Relaxed structures: Im-3m Mo(111) on P-3m1 BaMg2As2(0001)

1 cell of Mo(111) on 1 of BaMg2As2(0001), with [01-1] along [11-20]; the film is strained by +0.3% and +0.3% in the plane and −0.1% along its normal. The learned potential PET-MAD placed the film on the substrate, for up to three pairs of terminations. DFT then relaxed up to 6 Å on each side of the interface, with the rest of the substrate held and the rest of the film rigid, and the same atoms of each slab alone.

The interface (As6Ba3Mg6Mo13), relaxed in r2SCAN+rVV10:
28
Lattice="4.468 0 0 -2.234 3.8694 0 0 0 46.08" pbc="T T F"
Mg 2.23 1.292 6.693
As -0.003 2.58 7.269
Ba 0.002 0.005 9.467
As 2.234 1.29 11.573
Mg 0 2.58 12.371
Mg 2.234 1.29 14.268
As 0 2.58 15.067
Ba 0 0 17.184
As 2.234 1.29 19.301
Mg 0 2.58 20.1
Mg 2.234 1.29 21.997
As 0 2.58 22.795
Ba 2.233 3.869 24.877
As 2.208 1.303 27.066
Mg -0.017 2.587 27.815
Mo 4.463 0 28.84
Mo 2.244 1.281 29.722
Mo 0.002 2.575 30.629
Mo -2.217 3.857 31.464
Mo 2.257 1.273 32.419
Mo 0.026 2.562 33.285
Mo -2.201 3.846 34.188
Mo 2.269 1.267 35.14
Mo 0.036 2.558 36.035
Mo -2.196 3.847 36.924
Mo 2.272 1.267 37.921
Mo 0.037 2.559 38.636
Mo -2.193 3.848 39.354

The strained slab of Im-3m Mo(111) alone (Mo13), relaxed in r2SCAN+rVV10:
13
Lattice="4.468 0 0 -2.234 3.8694 0 0 0 24" pbc="T T F"
Mo 4.421 0.021 6.833
Mo 2.207 1.299 7.562
Mo -0.043 2.599 8.28
Mo 4.442 0.009 9.279
Mo 2.214 1.295 10.161
Mo -0.021 2.586 11.083
Mo 4.455 0.001 11.989
Mo 2.223 1.291 12.941
Mo -0.011 2.582 13.835
Mo 4.459 0.002 14.725
Mo 2.226 1.291 15.722
Mo -0.009 2.583 16.436
Mo 4.463 0.003 17.155
